Relaxed surfaces of MgTi2B6 (P6/mmm)

Miller indices refer to the conventional cell with roughly a = 3.0 Å, c = 10.0 Å. A slab's termination, or an adsorbate's site, needn't be the most stable one. Unless it was free, the lattice is the bulk crystal's, which may come from another functional.

A (0001) slab (24 B, 4 Mg and 8 Ti atoms), relaxed in r2SCAN:
36
Lattice="3.0324 0 0 0 5.2522 0 0 0 34.7662" pbc="T T F"
Mg 0 0 7.553
B 1.516 0.896 9.185
B 0 1.762 9.196
B 0 3.49 9.196
B 1.516 4.356 9.185
Ti 0 0 10.754
Ti 1.516 2.626 10.75
B 1.516 0.877 12.368
B 0 1.751 12.367
B 0 3.501 12.367
B 1.516 4.376 12.368
Ti 0 0 13.968
Ti 1.516 2.626 13.971
B 1.516 0.876 15.573
B 0 1.751 15.573
B 0 3.502 15.573
B 1.516 4.377 15.573
Mg 0 0 17.383
Mg 1.516 2.626 17.383
B 1.516 0.876 19.193
B 0 1.751 19.193
B 0 3.502 19.193
B 1.516 4.377 19.193
Ti 0 0 20.795
Ti 1.516 2.626 20.798
B 1.516 0.875 22.399
B 0 1.749 22.398
B 0 3.503 22.398
B 1.516 4.378 22.399
Ti 0 0 24.016
Ti 1.516 2.626 24.012
B 1.516 0.864 25.571
B 0 1.73 25.581
B 0 3.522 25.581
B 1.516 4.388 25.571
Mg 1.516 2.626 27.213

A (0001) slab (12 B, 2 Mg and 4 Ti atoms), relaxed in r2SCAN with the first 9 atoms held:
18
Lattice="3.0324 0 0 -1.5162 2.6261 0 0 0 32.9566" pbc="T T F"
Ti 0 0 12.154
B 1.516 0.875 13.764
B 0 1.751 13.764
Mg 0 0 15.574
B 1.516 0.875 17.383
B 0 1.751 17.383
Ti 0 0 18.993
B 1.516 0.875 20.59
B 0 1.751 20.59
B 1.516 0.875 7.396
B 0 1.751 7.396
Ti 0 0 8.894
B 1.516 0.875 10.546
B 0 1.751 10.546
Ti 0 0 22.194
B 1.516 0.875 23.791
B 0 1.751 23.791
Mg 0 0 25.597
